Relaxed structures from a DFT study of an ordered alloy with O on 1 of 16 Si sites in Si (Fd-3m); neutral Si15O cell of symmetry Imm2, in shear on (111) along [11-2]

They can include metastable forms, forms that only their symmetry keeps from distorting, and reference structures, such as a clean host or a free molecule. Many lattices were held, and may come from another functional.

The crystal with its guest (Si15O), relaxed in r2SCAN with the lattice free:
{"group": "Imm2", "cell": {"a": 7.486, "b": 7.689, "c": 11.066}, "sites": [["O", "2a", 0, 0, 0.0515], ["Si", "2a", 0, 0, 0.5003], ["Si", "2b", 0, 0.5, 0.0143], ["Si", "2b", 0, 0.5, 0.5096], ["Si", "4c", 0.2036, 0, 0.1185], ["Si", "4c", 0.244, 0, 0.6316], ["Si", "4d", 0, 0.2552, 0.3826], ["Si", "4d", 0, 0.3394, 0.8376], ["Si", "8e", 0.2376, 0.2436, 0.2464]]}

The crystal with its guest (1 O and 15 Si atoms), relaxed in r2SCAN with its shear strain held at 1.4% and its other strains free:
16
Lattice="-2.1682 3.7676 6.3153 0.2605 -7.7125 0 6.6698 -3.8563 0" pbc="T T T"
Si 3.505 -5.774 2.284
Si 0.196 -3.812 2.327
Si 3.328 -1.935 2.323
Si 5.783 -9.574 3.066
Si 2.607 -7.712 3.218
Si 5.645 -5.872 3.216
Si 2.381 -3.898 3.153
Si 0.05 0.017 3.164
Si -0.662 1.226 5.196
Si 2.387 -3.855 5.509
Si -1.173 -2.233 5.564
Si 2.627 0.051 5.558
O 4.506 -7.399 5.983
Si 1.529 -5.877 6.292
Si 4.577 -4.047 6.3
Si 1.248 -1.942 6.252

The crystal with its guest (1 O and 15 Si atoms), relaxed in r2SCAN with its shear strain held at 3.5% and its other strains free:
16
Lattice="-2.0312 3.7782 6.3156 0.2613 -7.729 0 6.6557 -3.8645 0" pbc="T T T"
Si 3.56 -5.781 2.283
Si 0.251 -3.818 2.332
Si 3.381 -1.943 2.32
Si 5.84 -9.597 3.068
Si 2.688 -7.727 3.219
Si 5.708 -5.871 3.214
Si 2.443 -3.905 3.155
Si 0.133 0.024 3.162
Si -0.56 1.233 5.197
Si 2.494 -3.864 5.511
Si -1.061 -2.236 5.567
Si 2.73 0.051 5.551
O 4.608 -7.414 5.98
Si 1.644 -5.889 6.287
Si 4.688 -4.058 6.308
Si 1.371 -1.946 6.254

The crystal with its guest (1 O and 15 Si atoms), relaxed in r2SCAN with its shear strain held at 7% and its other strains free:
16
Lattice="-1.8022 3.7932 6.3185 0.2643 -7.7554 0 6.6281 -3.8777 0" pbc="T T T"
Si 6.673 -7.872 0.006
Si 3.652 -5.793 2.282
Si 0.342 -3.829 2.339
Si 3.468 -1.956 2.314
Si 5.935 -9.634 3.073
Si 2.823 -7.754 3.222
Si 5.81 -5.872 3.213
Si 2.545 -3.918 3.16
Si 0.27 0.035 3.157
Si -0.39 1.244 5.201
Si 2.673 -3.881 5.516
Si 2.899 0.048 5.542
Si -0.873 -2.241 5.572
O 4.778 -7.441 5.978
Si 1.834 -5.91 6.284
Si 1.576 -1.954 6.262

The crystal with its guest (1 O and 15 Si atoms), relaxed in r2SCAN with its shear strain held at 10.5% and its other strains free:
16
Lattice="-1.5711 3.8137 6.3192 0.2667 -7.7841 0 6.5946 -3.892 0" pbc="T T T"
Si 6.62 -7.911 0.023
Si 3.739 -5.804 2.279
Si 0.432 -3.838 2.345
Si 3.55 -1.968 2.306
Si 6.023 -9.672 3.076
Si 0.407 0.048 3.149
Si 2.957 -7.779 3.223
Si 5.907 -5.872 3.212
Si 2.645 -3.93 3.164
Si -0.219 1.256 5.201
Si 2.848 -3.895 5.519
Si 3.068 0.05 5.532
Si -0.683 -2.242 5.577
O 4.946 -7.466 5.976
Si 2.022 -5.928 6.279
Si 1.782 -1.958 6.269

The crystal with its guest (1 O and 15 Si atoms), relaxed in r2SCAN with its shear strain held at 14% and its other strains free:
16
Lattice="-1.3371 3.8329 6.3186 0.2666 -7.8131 0 6.5548 -3.9065 0" pbc="T T T"
Si 6.56 -7.95 0.041
Si 3.82 -5.816 2.275
Si 0.519 -3.848 2.349
Si 3.628 -1.98 2.294
Si 6.103 -9.711 3.079
Si 0.542 0.06 3.137
Si 3.088 -7.806 3.223
Si 5.997 -5.872 3.209
Si 2.74 -3.941 3.168
Si -0.048 1.267 5.2
Si 3.021 -3.91 5.52
Si 3.236 0.05 5.522
Si -0.491 -2.245 5.579
O 5.112 -7.494 5.973
Si 2.208 -5.949 6.274
Si 1.987 -1.962 6.277

The crystal with its guest (1 O and 15 Si atoms), relaxed in r2SCAN with its shear strain held at 17.5% and its other strains free:
16
Lattice="-1.1011 3.8495 6.3154 0.2652 -7.841 0 6.5102 -3.9205 0" pbc="T T T"
Si 6.496 -7.99 0.061
Si 3.898 -5.828 2.268
Si 3.701 -1.992 2.28
Si 0.604 -3.858 2.351
Si 6.176 -9.748 3.081
Si 0.675 0.071 3.122
Si 3.215 -7.832 3.221
Si 6.081 -5.873 3.206
Si 2.832 -3.953 3.172
Si 0.122 1.277 5.198
Si 3.191 -3.928 5.519
Si 3.407 0.047 5.512
Si -0.295 -2.249 5.579
O 5.279 -7.524 5.969
Si 2.193 -1.968 6.282
Si 2.127 1.871 6.268

The crystal with its guest (1 O and 15 Si atoms), relaxed in r2SCAN with its shear strain held at 21% and its other strains free:
16
Lattice="-0.8639 3.8653 6.3083 0.2631 -7.868 0 6.4626 -3.934 0" pbc="T T T"
Si 6.428 -8.029 0.082
Si 3.974 -5.84 2.259
Si 0.689 -3.868 2.35
Si 3.77 -2.003 2.265
Si 6.244 -9.783 3.083
Si 0.805 0.083 3.103
Si 3.339 -7.858 3.217
Si 2.921 -3.965 3.174
Si -0.3 -1.939 3.2
Si 0.29 1.289 5.193
Si 3.361 -3.946 5.515
Si 3.578 0.044 5.498
Si -0.095 -2.255 5.574
O 5.446 -7.553 5.96
Si 2.4 -1.975 6.285
Si 2.313 1.875 6.26

The crystal with its guest (1 O and 15 Si atoms), relaxed in r2SCAN with its shear strain held at 24.5% and its other strains free:
16
Lattice="-0.6262 3.8806 6.2948 0.2585 -7.8892 0 6.4159 -3.9446 0" pbc="T T T"
Si 6.363 -8.067 0.099
Si 4.052 -5.85 2.246
Si 0.78 -3.874 2.337
Si 3.839 -2.008 2.253
Si 6.308 -9.803 3.091
Si 0.927 0.099 3.077
Si 3.453 -7.873 3.214
Si 3.011 -3.974 3.172
Si -0.171 -1.926 3.186
Si 0.459 1.307 5.189
Si 3.535 -3.962 5.502
Si 3.748 0.043 5.486
Si 0.108 -2.261 5.557
O 5.612 -7.576 5.942
Si 2.607 -1.981 6.281
Si 2.498 1.882 6.253

The crystal with its guest (1 O and 15 Si atoms), relaxed in r2SCAN with its shear strain held at 28% and its other strains free:
16
Lattice="-0.3871 3.8923 6.2787 0.2521 -7.9072 0 6.3668 -3.9536 0" pbc="T T T"
Si 6.299 -8.103 0.113
Si 4.128 -5.861 2.23
Si 3.903 -2.008 2.244
Si 0.877 -3.882 2.314
Si 1.039 0.117 3.039
Si 6.365 -9.814 3.104
Si 3.555 -7.884 3.217
Si 3.105 -3.984 3.169
Si -0.039 -1.918 3.166
Si 0.628 1.325 5.183
Si 3.712 -3.981 5.484
Si 0.314 -2.271 5.532
Si 3.915 0.04 5.478
O 5.775 -7.597 5.92
Si 2.814 -1.991 6.277
Si 2.681 1.889 6.251

The crystal with its guest (1 O and 15 Si atoms), relaxed in r2SCAN with its shear strain held at 35% and its other strains free:
16
Lattice="0.08 3.9273 6.2365 0.261 -7.9252 0 6.2807 -3.9626 0" pbc="T T T"
Si 3.142 -5.926 0.04
Si 2.956 -2.007 0.027
Si 6.195 -8.165 0.13
Si 4.292 -5.868 2.195
Si 1.108 -3.874 2.234
Si 4.053 -1.972 2.235
Si 1.25 0.159 2.932
Si 6.525 -9.789 3.13
Si 0.227 -1.902 3.112
Si 3.761 -7.872 3.247
Si 3.319 -3.976 3.159
Si 0.979 1.369 5.15
Si 4.071 -3.991 5.431
Si 0.736 -2.278 5.462
Si 4.234 0.055 5.478
O 6.114 -7.609 5.868

The crystal with its guest (1 O and 15 Si atoms), relaxed in r2SCAN with its shear strain held at 31.5% and its other strains free:
16
Lattice="-0.1508 3.9071 6.2578 0.2516 -7.9214 0 6.3201 -3.9607 0" pbc="T T T"
Si 3.169 -5.905 0.018
Si 6.242 -8.137 0.123
Si 4.205 -5.87 2.213
Si 3.972 -1.998 2.237
Si 0.984 -3.884 2.279
Si 1.147 0.134 2.986
Si 6.435 -9.814 3.115
Si 0.093 -1.912 3.143
Si 3.656 -7.887 3.227
Si 3.205 -3.986 3.164
Si 0.805 1.343 5.167
Si 3.891 -3.992 5.46
Si 0.523 -2.278 5.502
Si 4.077 0.044 5.474
O 5.942 -7.612 5.896
Si 2.86 1.902 6.254

The crystal with its guest (Si15O), relaxed in PBEsol with the lattice free:
{"group": "Imm2", "cell": {"a": 7.489, "b": 7.684, "c": 11.018}, "sites": [["O", "2a", 0, 0, 0.0483], ["Si", "2a", 0, 0, 0.4997], ["Si", "2b", 0, 0.5, 0.014], ["Si", "2b", 0, 0.5, 0.5158], ["Si", "4c", 0.2022, 0, 0.1191], ["Si", "4c", 0.2436, 0, 0.6314], ["Si", "4d", 0, 0.258, 0.3851], ["Si", "4d", 0, 0.3384, 0.8363], ["Si", "8e", 0.2357, 0.2444, 0.2469]]}

The crystal with its guest (1 O and 15 Si atoms), relaxed in PBEsol with its shear strain held at 1.4% and its other strains free:
16
Lattice="-2.1652 3.7803 6.3039 0.2341 -7.6973 0 6.652 -3.8487 0" pbc="T T T"
Si 3.475 -5.75 2.249
Si 0.183 -3.801 2.327
Si 3.315 -1.93 2.321
Si 5.744 -9.551 3.065
Si 2.588 -7.682 3.206
Si 5.605 -5.858 3.205
Si 2.365 -3.888 3.155
Si 0.055 0.011 3.163
Si -0.662 1.229 5.203
Si 2.345 -3.805 5.504
Si 2.625 0.075 5.547
Si -1.198 -2.216 5.554
O 4.485 -7.394 5.995
Si 1.203 -1.875 6.205
Si 1.506 -5.836 6.284
Si 4.534 -4.023 6.293

The crystal with its guest (1 O and 15 Si atoms), relaxed in PBEsol with its shear strain held at 3.5% and its other strains free:
16
Lattice="-2.0295 3.7895 6.3053 0.2377 -7.7134 0 6.6383 -3.8567 0" pbc="T T T"
Si 6.674 -7.824 0
Si 3.532 -5.758 2.249
Si 0.239 -3.805 2.333
Si 3.37 -1.94 2.318
Si 5.804 -9.574 3.068
Si 2.672 -7.699 3.206
Si 5.668 -5.856 3.205
Si 2.427 -3.897 3.157
Si 0.138 0.018 3.162
Si -0.56 1.236 5.205
Si 2.455 -3.815 5.507
Si 2.727 0.073 5.539
Si -1.086 -2.218 5.558
O 4.589 -7.41 5.993
Si 1.325 -1.881 6.209
Si 1.622 -5.849 6.279

The crystal with its guest (1 O and 15 Si atoms), relaxed in PBEsol with its shear strain held at 7% and its other strains free:
16
Lattice="-1.8011 3.8082 6.3071 0.2434 -7.7428 0 6.6089 -3.8714 0" pbc="T T T"
Si 6.627 -7.863 0.018
Si 3.622 -5.77 2.249
Si 0.33 -3.812 2.343
Si 3.458 -1.955 2.308
Si 5.9 -9.614 3.07
Si 2.812 -7.73 3.206
Si 5.768 -5.854 3.206
Si 2.529 -3.91 3.162
Si 0.277 0.031 3.156
Si -0.393 1.25 5.206
Si 2.634 -3.831 5.512
Si 2.896 0.072 5.527
Si -0.897 -2.22 5.565
O 4.76 -7.438 5.99
Si 1.528 -1.89 6.218
Si 1.813 -5.872 6.27

The crystal with its guest (1 O and 15 Si atoms), relaxed in PBEsol with its shear strain held at 10.5% and its other strains free:
16
Lattice="-1.5699 3.8276 6.3079 0.2477 -7.7722 0 6.5719 -3.8861 0" pbc="T T T"
Si 6.57 -7.902 0.038
Si 3.707 -5.782 2.247
Si 3.539 -1.969 2.293
Si 0.419 -3.819 2.351
Si 5.988 -9.654 3.07
Si 0.416 0.044 3.146
Si 2.951 -7.76 3.206
Si 5.861 -5.852 3.207
Si 2.626 -3.921 3.166
Si -0.224 1.26 5.204
Si 2.809 -3.846 5.515
Si 3.065 0.071 5.517
Si -0.706 -2.222 5.573
O 4.93 -7.467 5.99
Si 1.731 -1.896 6.228
Si 2.001 -5.894 6.261

The crystal with its guest (1 O and 15 Si atoms), relaxed in PBEsol with its shear strain held at 14% and its other strains free:
16
Lattice="-1.3354 3.8481 6.3055 0.2488 -7.8012 0 6.5285 -3.9006 0" pbc="T T T"
Si 6.503 -7.942 0.062
Si 3.785 -5.793 2.244
Si 3.617 -1.982 2.274
Si 0.504 -3.825 2.357
Si 6.066 -9.692 3.07
Si 0.554 0.058 3.131
Si 3.086 -7.789 3.203
Si 5.945 -5.847 3.209
Si 2.719 -3.929 3.17
Si -0.055 1.268 5.2
Si 2.979 -3.859 5.515
Si 3.235 0.07 5.505
Si -0.512 -2.223 5.578
O 5.098 -7.497 5.988
Si 2.185 -5.914 6.248
Si 1.933 -1.899 6.237

The crystal with its guest (1 O and 15 Si atoms), relaxed in PBEsol with its shear strain held at 17.5% and its other strains free:
16
Lattice="-1.1 3.8675 6.2985 0.2507 -7.8278 0 6.4813 -3.9139 0" pbc="T T T"
Si 6.433 -7.982 0.09
Si 3.861 -5.802 2.237
Si 3.693 -1.995 2.251
Si 0.589 -3.826 2.362
Si 6.139 -9.724 3.072
Si 0.69 0.074 3.108
Si 3.22 -7.817 3.196
Si 6.024 -5.839 3.208
Si 2.809 -3.937 3.171
Si 0.114 1.275 5.193
Si 3.149 -3.871 5.511
Si 3.407 0.068 5.49
Si -0.315 -2.224 5.579
O 5.269 -7.526 5.98
Si 2.371 -5.934 6.232
Si 2.135 -1.902 6.241

The crystal with its guest (1 O and 15 Si atoms), relaxed in PBEsol with its shear strain held at 21% and its other strains free:
16
Lattice="-0.8643 3.8851 6.286 0.2526 -7.8508 0 6.4332 -3.9254 0" pbc="T T T"
Si 6.361 -8.021 0.119
Si 3.938 -5.81 2.227
Si 3.767 -2.003 2.227
Si 0.675 -3.825 2.36
Si 6.209 -9.747 3.077
Si 0.821 0.093 3.079
Si 3.35 -7.839 3.187
Si 6.104 -5.828 3.203
Si 2.897 -3.943 3.169
Si 0.282 1.284 5.186
Si 3.322 -3.884 5.5
Si 3.579 0.065 5.473
Si -0.114 -2.225 5.572
O 5.442 -7.554 5.964
Si 2.337 -1.906 6.24
Si 2.303 1.9 6.214

The crystal with its guest (1 O and 15 Si atoms), relaxed in PBEsol with its shear strain held at 28% and its other strains free:
16
Lattice="-0.3872 3.9142 6.245 0.2457 -7.8825 0 6.3302 -3.9412 0" pbc="T T T"
Si 6.216 -8.095 0.163
Si 4.097 -5.831 2.195
Si 3.893 -1.997 2.2
Si 0.872 -3.822 2.311
Si 1.046 0.149 2.954
Si 6.317 -9.743 3.112
Si 3.559 -7.856 3.193
Si 3.085 -3.958 3.154
Si -0.057 -1.866 3.168
Si 0.632 1.294 5.151
Si 3.67 -3.911 5.456
Si 0.304 -2.236 5.525
Si 3.915 0.064 5.456
O 5.778 -7.593 5.914
Si 2.742 -1.921 6.234
Si 2.659 1.914 6.2

The crystal with its guest (1 O and 15 Si atoms), relaxed in PBEsol with its shear strain held at 24.5% and its other strains free:
16
Lattice="-0.6239 3.8993 6.2692 0.2459 -7.8674 0 6.3795 -3.9337 0" pbc="T T T"
Si 6.284 -8.057 0.141
Si 4.015 -5.82 2.213
Si 3.829 -2.004 2.21
Si 0.768 -3.824 2.34
Si 0.939 0.12 3.025
Si 6.258 -9.75 3.092
Si 3.457 -7.85 3.188
Si 2.986 -3.951 3.163
Si -0.195 -1.882 3.191
Si 0.454 1.291 5.173
Si 3.493 -3.898 5.481
Si 3.749 0.063 5.464
Si 0.093 -2.23 5.555
O 5.607 -7.575 5.944
Si 2.539 -1.913 6.24
Si 2.482 1.905 6.206

The crystal with its guest (Si15O), relaxed in RPBE with the lattice free:
{"group": "Imm2", "cell": {"a": 7.566, "b": 7.789, "c": 11.195}, "sites": [["O", "2a", 0, 0, 0.0527], ["Si", "2a", 0, 0, 0.5008], ["Si", "2b", 0, 0.5, 0.0125], ["Si", "2b", 0, 0.5, 0.5124], ["Si", "4c", 0.2033, 0, 0.121], ["Si", "4c", 0.2451, 0, 0.6311], ["Si", "4d", 0, 0.2561, 0.3842], ["Si", "4d", 0, 0.3406, 0.8353], ["Si", "8e", 0.2365, 0.2446, 0.2469]]}

The crystal with its guest (1 O and 15 Si atoms), relaxed in RPBE with its shear strain held at 1.4% and its other strains free:
16
Lattice="-2.1996 3.8201 6.3946 0.2703 -7.8037 0 6.747 -3.9018 0" pbc="T T T"
Si 3.543 -5.834 2.299
Si 0.197 -3.866 2.362
Si 3.375 -1.958 2.357
Si 5.863 -9.701 3.119
Si 5.706 -5.944 3.25
Si 2.408 -3.939 3.193
Si 0.058 0.005 3.23
Si 2.649 -7.798 3.252
Si -0.658 1.22 5.27
Si 2.405 -3.882 5.577
Si -1.197 -2.238 5.622
Si 2.645 0.075 5.615
O 4.557 -7.474 6.054
Si 1.25 -1.939 6.316
Si 1.552 -5.931 6.376
Si 4.618 -4.087 6.384

The crystal with its guest (1 O and 15 Si atoms), relaxed in RPBE with its shear strain held at 3.5% and its other strains free:
16
Lattice="-2.0632 3.8284 6.3962 0.2754 -7.8185 0 6.7357 -3.9093 0" pbc="T T T"
Si 3.603 -5.841 2.299
Si 0.254 -3.871 2.367
Si 3.431 -1.966 2.355
Si 5.927 -9.721 3.122
Si 5.773 -5.944 3.249
Si 2.473 -3.947 3.196
Si 0.141 0.012 3.228
Si 2.734 -7.813 3.253
Si -0.554 1.227 5.273
Si 2.518 -3.892 5.58
Si -1.084 -2.241 5.624
Si 2.749 0.074 5.609
O 4.665 -7.489 6.051
Si 1.376 -1.945 6.32
Si 1.672 -5.943 6.374
Si 4.734 -4.098 6.394

The crystal with its guest (1 O and 15 Si atoms), relaxed in RPBE with its shear strain held at 7% and its other strains free:
16
Lattice="-1.8332 3.8453 6.3973 0.282 -7.8471 0 6.7099 -3.9236 0" pbc="T T T"
Si 6.755 -7.965 0.013
Si 3.696 -5.854 2.299
Si 3.519 -1.979 2.35
Si 0.349 -3.881 2.374
Si 6.028 -9.761 3.125
Si 5.879 -5.945 3.246
Si 2.579 -3.961 3.199
Si 0.278 0.023 3.221
Si 2.873 -7.841 3.254
Si -0.381 1.24 5.274
Si 2.701 -3.909 5.585
Si -0.892 -2.245 5.628
Si 2.921 0.072 5.598
O 4.841 -7.518 6.047
Si 1.586 -1.954 6.326
Si 1.869 -5.966 6.368

The crystal with its guest (1 O and 15 Si atoms), relaxed in RPBE with its shear strain held at 10.5% and its other strains free:
16
Lattice="-1.5989 3.8592 6.3991 0.2839 -7.8744 0 6.676 -3.9372 0" pbc="T T T"
Si 6.702 -8.001 0.029
Si 3.783 -5.867 2.297
Si 3.602 -1.992 2.341
Si 0.439 -3.892 2.38
Si 6.117 -9.799 3.129
Si 5.975 -5.947 3.246
Si 2.679 -3.974 3.204
Si 0.415 0.033 3.213
Si 3.007 -7.868 3.256
Si -0.208 1.248 5.275
Si 2.88 -3.928 5.588
Si -0.7 -2.252 5.633
Si 3.093 0.067 5.59
O 5.013 -7.549 6.045
Si 1.795 -1.963 6.336
Si 2.061 -5.989 6.364

The crystal with its guest (1 O and 15 Si atoms), relaxed in RPBE with its shear strain held at 14% and its other strains free:
16
Lattice="-1.3644 3.8771 6.3997 0.2891 -7.903 0 6.6377 -3.9515 0" pbc="T T T"
Si 6.646 -8.041 0.049
Si 3.868 -5.879 2.293
Si 3.681 -2.003 2.328
Si 0.53 -3.901 2.385
Si 6.203 -9.837 3.132
Si 6.068 -5.948 3.245
Si 2.779 -3.986 3.209
Si 0.551 0.046 3.202
Si 3.144 -7.896 3.257
Si -0.036 1.258 5.275
Si 3.056 -3.944 5.591
Si -0.503 -2.255 5.638
Si 3.266 0.066 5.581
O 5.187 -7.579 6.042
Si 2.005 -1.969 6.346
Si 2.255 -6.011 6.36

The crystal with its guest (1 O and 15 Si atoms), relaxed in RPBE with its shear strain held at 17.5% and its other strains free:
16
Lattice="-1.1253 3.8991 6.3954 0.2871 -7.93 0 6.5927 -3.965 0" pbc="T T T"
Si 6.578 -8.08 0.071
Si 3.946 -5.888 2.288
Si 3.756 -2.012 2.312
Si 0.616 -3.907 2.387
Si 6.276 -9.869 3.133
Si 6.152 -5.943 3.241
Si 2.871 -3.993 3.212
Si 0.685 0.061 3.187
Si 3.272 -7.919 3.254
Si 0.137 1.272 5.271
Si 3.229 -3.955 5.59
Si -0.306 -2.255 5.637
Si 3.44 0.067 5.569
O 5.357 -7.606 6.036
Si 2.213 -1.969 6.351
Si 2.155 1.902 6.35

The crystal with its guest (1 O and 15 Si atoms), relaxed in RPBE with its shear strain held at 21% and its other strains free:
16
Lattice="-0.8836 3.9171 6.3874 0.2836 -7.956 0 6.5413 -3.978 0" pbc="T T T"
Si 6.504 -8.12 0.095
Si 4.019 -5.898 2.279
Si 3.827 -2.021 2.292
Si 0.702 -3.912 2.386
Si 6.343 -9.9 3.135
Si 3.397 -7.943 3.248
Si 6.23 -5.94 3.237
Si 2.961 -4 3.213
Si 0.817 0.075 3.167
Si 0.307 1.285 5.266
Si 3.4 -3.97 5.584
Si -0.106 -2.258 5.633
Si 3.613 0.064 5.556
O 5.525 -7.636 6.026
Si 2.343 1.908 6.338
Si 2.419 -1.973 6.354

The crystal with its guest (1 O and 15 Si atoms), relaxed in RPBE with its shear strain held at 24.5% and its other strains free:
16
Lattice="-0.6432 3.9313 6.3738 0.2815 -7.9747 0 6.4926 -3.9873 0" pbc="T T T"
Si 6.435 -8.156 0.116
Si 4.097 -5.907 2.266
Si 3.898 -2.022 2.275
Si 0.798 -3.915 2.371
Si 6.409 -9.915 3.142
Si 0.941 0.092 3.14
Si 3.516 -7.956 3.246
Si 3.055 -4.007 3.21
Si -0.18 -1.948 3.225
Si 0.475 1.302 5.261
Si 3.785 0.061 5.544
Si 3.577 -3.984 5.568
Si 0.1 -2.265 5.617
O 5.695 -7.659 6.011
Si 2.528 1.914 6.329
Si 2.626 -1.978 6.352

The crystal with its guest (1 O and 15 Si atoms), relaxed in RPBE with its shear strain held at 31.5% and its other strains free:
16
Lattice="-0.1631 3.9638 6.3344 0.2822 -8.0051 0 6.3922 -4.0026 0" pbc="T T T"
Si 3.202 -5.954 0.014
Si 6.307 -8.229 0.147
Si 4.252 -5.924 2.233
Si 1.016 -3.916 2.309
Si 4.032 -2.005 2.251
Si 1.164 0.133 3.047
Si 6.542 -9.915 3.164
Si 3.259 -4.013 3.2
Si 0.09 -1.93 3.181
Si 3.732 -7.967 3.261
Si 0.822 1.34 5.234
Si 3.936 -4.004 5.522
Si 4.116 0.065 5.533
Si 0.524 -2.277 5.562
O 6.034 -7.691 5.966
Si 2.889 1.938 6.323

The crystal with its guest (1 O and 15 Si atoms), relaxed in RPBE with its shear strain held at 35% and its other strains free:
16
Lattice="0.0485 4.0088 6.3064 0.3368 -7.9853 0 6.375 -3.9927 0" pbc="T T T"
Si 2.978 -2.042 0.049
Si 3.184 -5.974 0.064
Si 6.278 -8.248 0.159
Si 4.378 -5.896 2.227
Si 1.207 -3.844 2.214
Si 4.159 -1.941 2.246
Si 1.268 0.195 2.928
Si 0.252 -1.892 3.136
Si 6.719 -9.806 3.168
Si 3.423 -3.967 3.196
Si 3.872 -7.918 3.302
Si 0.992 1.367 5.185
Si 4.117 -3.97 5.503
Si 0.746 -2.239 5.519
Si 4.254 0.101 5.557
O 6.24 -7.639 5.934

The crystal with its guest (1 O and 15 Si atoms), relaxed in RPBE with its shear strain held at 28% and its other strains free:
16
Lattice="-0.4019 3.9453 6.356 0.2789 -7.9904 0 6.4415 -3.9952 0" pbc="T T T"
Si 6.368 -8.192 0.133
Si 4.174 -5.916 2.251
Si 0.902 -3.917 2.345
Si 3.964 -2.017 2.261
Si 1.055 0.111 3.095
Si 6.471 -9.919 3.151
Si 3.154 -4.011 3.206
Si -0.046 -1.938 3.206
Si 3.623 -7.964 3.251
Si 0.647 1.319 5.248
Si 3.755 -3.996 5.549
Si 3.952 0.06 5.538
Si 0.31 -2.273 5.594
O 5.863 -7.678 5.99
Si 2.709 1.923 6.324
Si 2.832 -1.985 6.351
